Relaxed structures: amorphous Ti0.6Hf0.4O1.71N0.19 on 4H-SiC

The learned potential PET-MAD made the insulator by melting and quenching. DFT then relaxed each cell, the stacks only partly.

A periodic stack with two interfaces, and hydrogen caps where the channel is cut (C120H24Hf14N8O70Si120Ti21), relaxed in r2SCAN:
377
Lattice="9.2284 5.328 0 -9.2284 5.328 0 0 0 43.2244" pbc="T T T"
Si -4.596 2.678 0.035
Si 1.546 2.676 0.007
Si 4.604 2.695 0.027
Si -3.078 5.349 -0.003
Si 6.15 5.333 0.029
Si 3.062 5.373 0.017
Si -1.544 8.001 0.031
C 0.001 1.778 0.57
C 3.08 1.794 0.639
C -1.541 4.446 0.592
C 7.685 4.441 0.641
C -7.685 4.462 0.603
C -4.628 4.462 0.608
C 1.523 4.452 0.594
C 4.599 4.456 0.62
C -3.087 7.127 0.631
C 0.002 7.105 0.592
C 3.081 7.141 0.643
C -3.074 1.784 0.651
Si -3.076 1.778 2.522
Si -0.001 1.775 2.492
Si 3.077 1.777 2.525
Si -7.687 4.444 2.503
Si -4.619 4.443 2.511
Si -1.537 4.44 2.494
Si 1.531 4.441 2.498
Si 4.611 4.441 2.515
Si -3.078 7.109 2.521
Si 0.001 7.1 2.497
Si 3.077 7.112 2.519
Si -1.538 9.767 2.518
C -1.538 0.888 3.142
C 1.538 0.888 3.142
C -6.152 3.552 3.142
C -3.076 3.552 3.142
C 0 3.552 3.142
C 3.076 3.552 3.142
C 6.152 3.552 3.142
C -4.614 6.216 3.142
C -1.538 6.216 3.142
C 1.538 6.216 3.142
C 4.614 6.216 3.142
C 0 8.88 3.142
Si -1.538 0.888 5.036
Si 1.538 0.888 5.036
Si -6.152 3.552 5.036
Si -3.076 3.552 5.036
Si 0 3.552 5.036
Si 3.076 3.552 5.036
Si 6.152 3.552 5.036
Si -4.614 6.216 5.036
Si -1.538 6.216 5.036
Si 1.538 6.216 5.036
Si 4.614 6.216 5.036
Si 0 8.88 5.036
C -3.076 1.776 5.666
C 0 1.776 5.666
C 3.076 1.776 5.666
C -7.69 4.44 5.666
C -4.614 4.44 5.666
C -1.538 4.44 5.666
C 1.538 4.44 5.666
C 4.614 4.44 5.666
C 7.69 4.44 5.666
C -3.076 7.104 5.666
C 0 7.104 5.666
C 3.076 7.104 5.666
Si -3.076 1.776 7.554
Si 0 1.776 7.554
Si 3.076 1.776 7.554
Si -7.69 4.44 7.554
Si -4.614 4.44 7.554
Si -1.538 4.44 7.554
Si 1.538 4.44 7.554
Si 4.614 4.44 7.554
Si 7.69 4.44 7.554
Si -3.076 7.104 7.554
Si 0 7.104 7.554
Si 3.076 7.104 7.554
C 0 0 8.178
C -4.614 2.664 8.178
C -1.538 2.664 8.178
C 1.538 2.664 8.178
C 4.614 2.664 8.178
C -6.152 5.328 8.178
C -3.076 5.328 8.178
C 0 5.328 8.178
C 3.076 5.328 8.178
C 6.152 5.328 8.178
C -1.538 7.992 8.178
C 1.538 7.992 8.178
Si 0 0 10.071
Si -4.614 2.664 10.071
Si -1.538 2.664 10.071
Si 1.538 2.664 10.071
Si 4.614 2.664 10.071
Si -6.152 5.328 10.071
Si -3.076 5.328 10.071
Si 0 5.328 10.071
Si 3.076 5.328 10.071
Si 6.152 5.328 10.071
Si -1.538 7.992 10.071
Si 1.538 7.992 10.071
C -3.076 1.776 10.702
C 0 1.776 10.702
C 3.076 1.776 10.702
C -7.69 4.44 10.702
C -4.614 4.44 10.702
C -1.538 4.44 10.702
C 1.538 4.44 10.702
C 4.614 4.44 10.702
C 7.69 4.44 10.702
C -3.076 7.104 10.702
C 0 7.104 10.702
C 3.076 7.104 10.702
H -3.076 1.776 11.772
H 0 1.776 11.772
H 3.076 1.776 11.772
H -7.69 4.44 11.772
H -4.614 4.44 11.772
H -1.538 4.44 11.772
H 1.538 4.44 11.772
H 4.614 4.44 11.772
H 7.69 4.44 11.772
H -3.076 7.104 11.772
H 0 7.104 11.772
H 3.076 7.104 11.772
H -3.076 1.776 15.632
H 0 1.776 15.632
H 3.076 1.776 15.632
H -7.69 4.44 15.632
H -4.614 4.44 15.632
H -1.538 4.44 15.632
H 1.538 4.44 15.632
H 4.614 4.44 15.632
H 7.69 4.44 15.632
H -3.076 7.104 15.632
H 0 7.104 15.632
H 3.076 7.104 15.632
C -3.076 1.776 16.702
C 0 1.776 16.702
C 3.076 1.776 16.702
C -7.69 4.44 16.702
C -4.614 4.44 16.702
C -1.538 4.44 16.702
C 1.538 4.44 16.702
C 4.614 4.44 16.702
C 7.69 4.44 16.702
C -3.076 7.104 16.702
C 0 7.104 16.702
C 3.076 7.104 16.702
Si 0 0 17.333
Si -4.614 2.664 17.333
Si -1.538 2.664 17.333
Si 1.538 2.664 17.333
Si 4.614 2.664 17.333
Si -6.152 5.328 17.333
Si -3.076 5.328 17.333
Si 0 5.328 17.333
Si 3.076 5.328 17.333
Si 6.152 5.328 17.333
Si -1.538 7.992 17.333
Si 1.538 7.992 17.333
C 0 0 19.227
C -4.614 2.664 19.227
C -1.538 2.664 19.227
C 1.538 2.664 19.227
C 4.614 2.664 19.227
C -6.152 5.328 19.227
C -3.076 5.328 19.227
C 0 5.328 19.227
C 3.076 5.328 19.227
C 6.152 5.328 19.227
C -1.538 7.992 19.227
C 1.538 7.992 19.227
Si -3.076 1.776 19.85
Si 0 1.776 19.85
Si 3.076 1.776 19.85
Si -7.69 4.44 19.85
Si -4.614 4.44 19.85
Si -1.538 4.44 19.85
Si 1.538 4.44 19.85
Si 4.614 4.44 19.85
Si 7.69 4.44 19.85
Si -3.076 7.104 19.85
Si 0 7.104 19.85
Si 3.076 7.104 19.85
C -3.076 1.776 21.738
C 0 1.776 21.738
C 3.076 1.776 21.738
C -7.69 4.44 21.738
C -4.614 4.44 21.738
C -1.538 4.44 21.738
C 1.538 4.44 21.738
C 4.614 4.44 21.738
C 7.69 4.44 21.738
C -3.076 7.104 21.738
C 0 7.104 21.738
C 3.076 7.104 21.738
Si -1.538 0.888 22.369
Si 1.538 0.888 22.369
Si -6.152 3.552 22.369
Si -3.076 3.552 22.369
Si 0 3.552 22.369
Si 3.076 3.552 22.369
Si 6.152 3.552 22.369
Si -4.614 6.216 22.369
Si -1.538 6.216 22.369
Si 1.538 6.216 22.369
Si 4.614 6.216 22.369
Si 0 8.88 22.369
C -1.538 0.888 24.262
C 1.538 0.888 24.262
C -6.152 3.552 24.262
C -3.076 3.552 24.262
C 0 3.552 24.262
C 3.076 3.552 24.262
C 6.152 3.552 24.262
C -4.614 6.216 24.262
C -1.538 6.216 24.262
C 1.538 6.216 24.262
C 4.614 6.216 24.262
C 0 8.88 24.262
Si -3.074 1.777 24.886
Si 0.004 1.778 24.908
Si -4.623 4.435 24.911
Si -1.532 4.435 24.898
Si 1.536 4.437 24.9
Si 4.611 4.436 24.892
Si -6.146 7.101 24.901
Si -3.079 7.1 24.873
Si 0 7.1 24.895
Si 3.077 7.097 24.896
Si -1.528 9.762 24.879
Si 1.535 9.762 24.902
C -3.077 7.082 26.744
C 0.018 1.769 26.825
C -4.638 4.416 26.827
C -1.528 4.419 26.785
C 1.541 4.427 26.787
C 4.62 4.422 26.798
C -6.128 7.092 26.797
C 0.003 7.09 26.78
C 3.082 7.077 26.79
C 6.162 7.092 26.771
C -1.516 9.745 26.757
C 1.532 9.745 26.8
Si 6.179 5.308 27.341
Si -1.538 2.643 27.425
Si 1.573 2.661 27.435
Si -3.082 5.308 27.374
Si 0.01 5.322 27.448
Si 3.074 5.303 27.411
Si -4.576 7.966 27.393
Si -1.543 7.96 27.36
Si 1.541 7.964 27.418
Si 4.617 7.95 27.414
Si 0.005 10.638 27.411
Si -6.184 5.319 27.457
O -3.03 5.324 28.986
O 6.315 5.284 28.958
O 1.567 7.833 29.044
O -1.692 7.891 28.993
O -0.036 0.045 29.082
O -1.586 2.667 29.093
O 1.756 2.668 29.077
O 3.006 5.215 29.086
O -6.414 5.397 29.074
O 4.627 7.798 29.056
O -4.485 8.016 29.093
N 0.035 5.333 29.18
Hf -1.588 4.438 30.094
Hf 3.201 3.417 30.304
Ti 7.565 5.558 30.299
Hf 1.436 6.31 30.269
Ti -7.676 5.788 30.401
Ti -2.842 7.769 30.393
Ti 4.995 7.503 30.79
O -3.264 3.621 31.288
O -2.52 6.226 31.306
N -1.76 9.218 31.293
O 2.478 1.911 31.437
O 6.044 6.094 31.369
N 1.606 9.618 31.452
N -0.248 0.82 31.59
O 2.533 4.915 31.554
O 4.969 3.216 31.661
O 3.443 7.349 31.782
N -0.52 3.978 31.882
O 0.474 6.672 32.005
O -5.239 5.351 32.138
Ti -0.102 9.692 32.32
Ti -3.526 5.032 32.628
Ti 6.128 4.387 32.821
Ti -0.393 2.393 32.91
Ti -0.249 5.348 33.149
Hf 2.8 9.001 33.096
Ti 3.026 5.691 33.202
Hf -5.92 6.986 33.358
O -1.978 1.912 33.585
O 4.889 5.681 33.634
O 1.331 1.926 33.831
O -4.253 3.63 33.754
O 7.746 4.513 33.798
O -1.978 5.555 33.772
O 3.196 3.78 33.919
O 0.883 9.189 33.873
O -4.139 6.268 34.117
O 1.413 5.364 34.232
O 2.899 7.261 34.347
O 5.69 3.333 34.414
O -0.233 3.72 34.392
O -6.316 5.212 34.469
Hf 5.711 7.301 34.777
Ti 1.467 3.433 34.97
O -0.391 7.162 35.003
Hf -2.48 7.023 35.172
Ti -0.328 9.287 35.402
Ti -4.869 4.966 35.647
Ti 4.424 4.135 35.752
O 3.466 2.254 35.861
Hf 1.425 6.631 36.009
O -4.501 3.249 36.187
O -2.087 2.549 36.264
O 2.579 4.619 36.343
N 5.333 5.745 36.358
O -1.769 8.561 36.4
O 1.105 8.67 36.428
O 8.436 5.458 36.55
O 0.829 2.57 36.558
O -3.567 6.085 36.575
N -5.941 5.265 37.245
Ti -0.855 1.945 37.295
O 0.399 5.443 37.281
O 5.149 3.417 37.366
Ti -5.2 7.001 37.528
O 2.807 7.216 37.505
Ti 6.803 4.538 37.594
Hf 4.857 7.249 37.751
Ti 1.456 3.901 37.88
Ti 2.156 9.247 37.916
O 7.039 6.393 38.53
O -0.236 3.37 38.669
O 2.713 2.482 38.754
O 0.877 10.036 38.886
O -3.421 3.284 39.125
O -1.977 6.325 39.193
O -1.872 9.16 39.152
O 1.822 4.947 39.35
O 0.602 7.208 39.431
Hf -0.297 5.347 39.513
O 4.493 6.292 39.479
O -4.598 6.387 39.488
O 3.123 8.7 39.474
Hf 2.569 6.71 40.136
Hf -0.125 8.966 40.245
Hf -4.563 4.426 40.263
Hf 6.315 6.902 40.417
Ti -2.957 6.978 40.52
Ti 3.089 1.964 40.557
O 4.568 2.646 41.546
O -0.073 5.292 41.498
N -3.155 5.449 41.509
O -6.09 5.533 41.517
O -1.643 2.584 41.563
O 1.759 2.598 41.576
O -4.483 2.745 41.587
O 6.163 5.377 41.632
O -1.612 7.963 41.584
O 1.541 8.031 41.574
O -0.058 10.451 41.579
O 3.023 5.542 41.65
Si -0.015 5.327 43.134
Si -1.548 2.667 43.19
Si -6.162 5.367 43.21
Si 1.546 8.011 43.214
Si -0.014 10.64 43.191

A periodic stack with two interfaces, and hydrogen caps where the channel is cut (C120H24Hf14N8O70Si120Ti21), relaxed in r2SCAN:
377
Lattice="9.2284 5.328 0 -9.2284 5.328 0 0 0 45.9777" pbc="T T T"
Si 3.096 5.324 0.018
Si -1.529 7.985 0.028
Si 1.547 7.975 0.015
Si -6.107 5.375 0.077
C 0.009 1.757 0.609
C -7.651 4.437 0.622
C -1.521 4.433 0.566
C 1.544 4.424 0.591
C 4.644 4.454 0.61
C -3.061 7.091 0.607
C 0 7.081 0.613
C 3.082 7.099 0.637
C 6.141 7.109 0.557
C -1.517 9.761 0.632
C 3.113 1.813 0.654
C -4.599 4.444 0.658
Si 0 1.77 2.5
Si 3.085 1.788 2.523
Si -7.685 4.438 2.516
Si -4.61 4.438 2.527
Si -1.532 4.437 2.489
Si 1.535 4.435 2.495
Si 4.62 4.444 2.507
Si -3.074 7.099 2.509
Si -0.001 7.094 2.508
Si 3.078 7.105 2.516
Si 6.148 7.104 2.484
Si -1.534 9.769 2.515
C -1.538 0.888 3.142
C 1.538 0.888 3.142
C -6.152 3.552 3.142
C -3.076 3.552 3.142
C 0 3.552 3.142
C 3.076 3.552 3.142
C 6.152 3.552 3.142
C -4.614 6.216 3.142
C -1.538 6.216 3.142
C 1.538 6.216 3.142
C 4.614 6.216 3.142
C 0 8.88 3.142
Si -1.538 0.888 5.036
Si 1.538 0.888 5.036
Si -6.152 3.552 5.036
Si -3.076 3.552 5.036
Si 0 3.552 5.036
Si 3.076 3.552 5.036
Si 6.152 3.552 5.036
Si -4.614 6.216 5.036
Si -1.538 6.216 5.036
Si 1.538 6.216 5.036
Si 4.614 6.216 5.036
Si 0 8.88 5.036
C -3.076 1.776 5.666
C 0 1.776 5.666
C 3.076 1.776 5.666
C -7.69 4.44 5.666
C -4.614 4.44 5.666
C -1.538 4.44 5.666
C 1.538 4.44 5.666
C 4.614 4.44 5.666
C 7.69 4.44 5.666
C -3.076 7.104 5.666
C 0 7.104 5.666
C 3.076 7.104 5.666
Si -3.076 1.776 7.554
Si 0 1.776 7.554
Si 3.076 1.776 7.554
Si -7.69 4.44 7.554
Si -4.614 4.44 7.554
Si -1.538 4.44 7.554
Si 1.538 4.44 7.554
Si 4.614 4.44 7.554
Si 7.69 4.44 7.554
Si -3.076 7.104 7.554
Si 0 7.104 7.554
Si 3.076 7.104 7.554
C 0 0 8.178
C -4.614 2.664 8.178
C -1.538 2.664 8.178
C 1.538 2.664 8.178
C 4.614 2.664 8.178
C -6.152 5.328 8.178
C -3.076 5.328 8.178
C 0 5.328 8.178
C 3.076 5.328 8.178
C 6.152 5.328 8.178
C -1.538 7.992 8.178
C 1.538 7.992 8.178
Si 0 0 10.071
Si -4.614 2.664 10.071
Si -1.538 2.664 10.071
Si 1.538 2.664 10.071
Si 4.614 2.664 10.071
Si -6.152 5.328 10.071
Si -3.076 5.328 10.071
Si 0 5.328 10.071
Si 3.076 5.328 10.071
Si 6.152 5.328 10.071
Si -1.538 7.992 10.071
Si 1.538 7.992 10.071
C -3.076 1.776 10.702
C 0 1.776 10.702
C 3.076 1.776 10.702
C -7.69 4.44 10.702
C -4.614 4.44 10.702
C -1.538 4.44 10.702
C 1.538 4.44 10.702
C 4.614 4.44 10.702
C 7.69 4.44 10.702
C -3.076 7.104 10.702
C 0 7.104 10.702
C 3.076 7.104 10.702
H -3.076 1.776 11.772
H 0 1.776 11.772
H 3.076 1.776 11.772
H -7.69 4.44 11.772
H -4.614 4.44 11.772
H -1.538 4.44 11.772
H 1.538 4.44 11.772
H 4.614 4.44 11.772
H 7.69 4.44 11.772
H -3.076 7.104 11.772
H 0 7.104 11.772
H 3.076 7.104 11.772
H -3.076 1.776 15.632
H 0 1.776 15.632
H 3.076 1.776 15.632
H -7.69 4.44 15.632
H -4.614 4.44 15.632
H -1.538 4.44 15.632
H 1.538 4.44 15.632
H 4.614 4.44 15.632
H 7.69 4.44 15.632
H -3.076 7.104 15.632
H 0 7.104 15.632
H 3.076 7.104 15.632
C -3.076 1.776 16.702
C 0 1.776 16.702
C 3.076 1.776 16.702
C -7.69 4.44 16.702
C -4.614 4.44 16.702
C -1.538 4.44 16.702
C 1.538 4.44 16.702
C 4.614 4.44 16.702
C 7.69 4.44 16.702
C -3.076 7.104 16.702
C 0 7.104 16.702
C 3.076 7.104 16.702
Si 0 0 17.333
Si -4.614 2.664 17.333
Si -1.538 2.664 17.333
Si 1.538 2.664 17.333
Si 4.614 2.664 17.333
Si -6.152 5.328 17.333
Si -3.076 5.328 17.333
Si 0 5.328 17.333
Si 3.076 5.328 17.333
Si 6.152 5.328 17.333
Si -1.538 7.992 17.333
Si 1.538 7.992 17.333
C 0 0 19.227
C -4.614 2.664 19.227
C -1.538 2.664 19.227
C 1.538 2.664 19.227
C 4.614 2.664 19.227
C -6.152 5.328 19.227
C -3.076 5.328 19.227
C 0 5.328 19.227
C 3.076 5.328 19.227
C 6.152 5.328 19.227
C -1.538 7.992 19.227
C 1.538 7.992 19.227
Si -3.076 1.776 19.85
Si 0 1.776 19.85
Si 3.076 1.776 19.85
Si -7.69 4.44 19.85
Si -4.614 4.44 19.85
Si -1.538 4.44 19.85
Si 1.538 4.44 19.85
Si 4.614 4.44 19.85
Si 7.69 4.44 19.85
Si -3.076 7.104 19.85
Si 0 7.104 19.85
Si 3.076 7.104 19.85
C -3.076 1.776 21.738
C 0 1.776 21.738
C 3.076 1.776 21.738
C -7.69 4.44 21.738
C -4.614 4.44 21.738
C -1.538 4.44 21.738
C 1.538 4.44 21.738
C 4.614 4.44 21.738
C 7.69 4.44 21.738
C -3.076 7.104 21.738
C 0 7.104 21.738
C 3.076 7.104 21.738
Si -1.538 0.888 22.369
Si 1.538 0.888 22.369
Si -6.152 3.552 22.369
Si -3.076 3.552 22.369
Si 0 3.552 22.369
Si 3.076 3.552 22.369
Si 6.152 3.552 22.369
Si -4.614 6.216 22.369
Si -1.538 6.216 22.369
Si 1.538 6.216 22.369
Si 4.614 6.216 22.369
Si 0 8.88 22.369
C -1.538 0.888 24.262
C 1.538 0.888 24.262
C -6.152 3.552 24.262
C -3.076 3.552 24.262
C 0 3.552 24.262
C 3.076 3.552 24.262
C 6.152 3.552 24.262
C -4.614 6.216 24.262
C -1.538 6.216 24.262
C 1.538 6.216 24.262
C 4.614 6.216 24.262
C 0 8.88 24.262
Si -3.077 1.777 24.9
Si -0.004 1.767 24.889
Si -7.682 4.435 24.911
Si -4.623 4.444 24.889
Si -1.537 4.445 24.89
Si 1.529 4.436 24.88
Si 4.609 4.439 24.88
Si 7.683 4.44 24.91
Si -6.149 7.099 24.897
Si -3.076 7.108 24.895
Si -0.003 7.102 24.909
Si 3.072 7.106 24.899
C -3.086 1.79 26.802
C -0.016 1.751 26.779
C 1.5 4.422 26.761
C 4.585 4.446 26.751
C 7.659 4.446 26.825
C -4.642 4.454 26.77
C -1.549 4.455 26.783
C -6.151 7.101 26.792
C -3.085 7.117 26.793
C -0.014 7.1 26.819
C 3.058 7.101 26.806
C 1.549 9.755 26.823
Si 1.522 2.64 27.356
Si -4.629 2.685 27.399
Si -1.536 2.675 27.399
Si 4.6 2.691 27.401
Si -3.106 5.33 27.353
Si -0.009 5.316 27.433
Si 3.031 5.305 27.356
Si 6.097 5.346 27.421
Si 1.522 7.975 27.449
Si -0.005 10.628 27.407
Si -6.154 5.345 27.497
Si -1.55 8 27.461
O 1.553 2.536 28.99
O -1.429 2.817 29.005
O -4.672 2.851 29.026
O 2.92 5.247 28.992
O -3.192 5.367 29.01
O 5.861 5.367 29.04
O 0.11 10.472 29.042
O 4.682 2.797 29.057
O 0.063 5.272 29.116
O 1.417 7.875 29.134
O -1.57 7.985 29.112
O -6.106 5.414 29.165
Ti -4.534 4.209 30.265
Hf 4.514 4.718 30.283
Hf -3.06 7.054 30.264
Ti 1.852 1.488 30.419
Ti 1.418 6.258 30.356
Ti 0.289 9.238 30.422
Hf -1.079 3.969 30.538
O -2.944 3.709 31.163
O -1.615 5.995 31.202
O 3 6.057 31.229
N 0.159 2.163 31.429
O 5.629 3.317 31.355
O -7.901 5.118 31.363
O -4.385 5.89 31.37
O 2.653 2.699 31.486
O 0.545 7.511 31.458
O -1.077 9.903 31.483
O 0.635 4.825 31.639
O -5.43 3.534 31.699
O 5.437 5.73 31.83
Ti -0.2 0.618 32.512
Ti 1.214 3.361 32.627
Hf 4.223 7.131 32.623
Ti 6.502 4.249 32.775
Ti -0.794 6.571 32.856
Hf -4.08 4.928 33.164
O -1.658 8.048 33.249
O -2.098 5.214 33.634
O 7.458 5.739 33.614
O -3.57 2.746 33.696
N -0.288 2.97 33.946
O 5.219 4.128 34.025
O -8.28 5.777 33.985
O 3.114 6.508 34.071
O 2.361 3.052 34.226
O -5.654 4.266 34.219
O -4.43 6.632 34.241
N 0.209 5.918 34.421
Ti 4.154 2.881 34.812
Ti -0.921 4.439 34.877
Hf -2.495 1.709 35.075
Ti -7.127 4.698 35.057
Ti 1.75 6.73 35.234
Hf 0.923 2.067 35.526
O 1.323 8.494 35.568
O -2.233 3.523 36.046
O -6.981 6.085 36.222
O -0.83 1.357 36.323
O 5.413 6.313 36.328
O 4.121 3.571 36.502
O 0.396 3.708 36.624
N 2.2 5.938 36.842
Hf 4.112 5.34 37.414
Hf -1.322 2.836 37.813
Hf 0.649 5.31 38.103
O -1.191 4.658 38.458
O 5.182 4.746 39.133
O 0.354 2.245 39.191
O 0.492 7.003 39.248
O 3.76 6.955 39.205
O -2.341 1.867 39.321
O 3.742 2.426 39.422
N 1.944 4.791 39.607
O -2.306 7.782 39.599
Ti 2.058 2.893 39.929
Ti 2.224 6.644 40.154
Ti -3.912 8.336 40.181
Hf 5.196 6.175 40.547
Ti -0.902 1.924 40.677
Ti -0.859 7.341 40.7
O -0.703 3.436 41.487
O 2.152 2.459 41.624
O 5.341 4.389 41.602
O -1.271 5.981 41.703
O 3.298 6.316 41.657
O 0.952 7.459 41.68
O 6.755 6.643 41.769
O -3.741 7.309 41.84
O -0.015 0.815 41.905
O -1.311 8.769 41.952
O -3.52 4.03 42.086
O -6.347 4.778 42.173
Hf -1.759 4.421 42.906
Hf -7.444 6.329 42.98
Ti -3.217 8.537 42.971
Ti -4.893 4.374 43.205
Hf 1.734 6.201 43.195
Ti -0.004 8.778 43.332
Ti -1.53 0.957 43.351
N -1.507 2.588 44.177
O 0.054 5.289 44.202
N 0.072 10.502 44.2
O 1.598 2.45 44.347
O 4.852 2.815 44.337
O -4.866 2.89 44.321
O -3.153 5.214 44.315
O 6.39 5.264 44.28
N 1.391 7.856 44.268
O -1.513 8.066 44.325
O 3.05 5.39 44.372
O -6.004 5.541 44.43
Si -1.522 2.646 45.914
Si -4.653 2.691 45.946
Si 0.02 5.306 45.906
Si 6.185 5.32 45.947
Si 1.562 2.633 45.956
Si 4.652 2.688 45.964
Si -3.083 5.312 45.968
Si 0.04 10.626 45.969
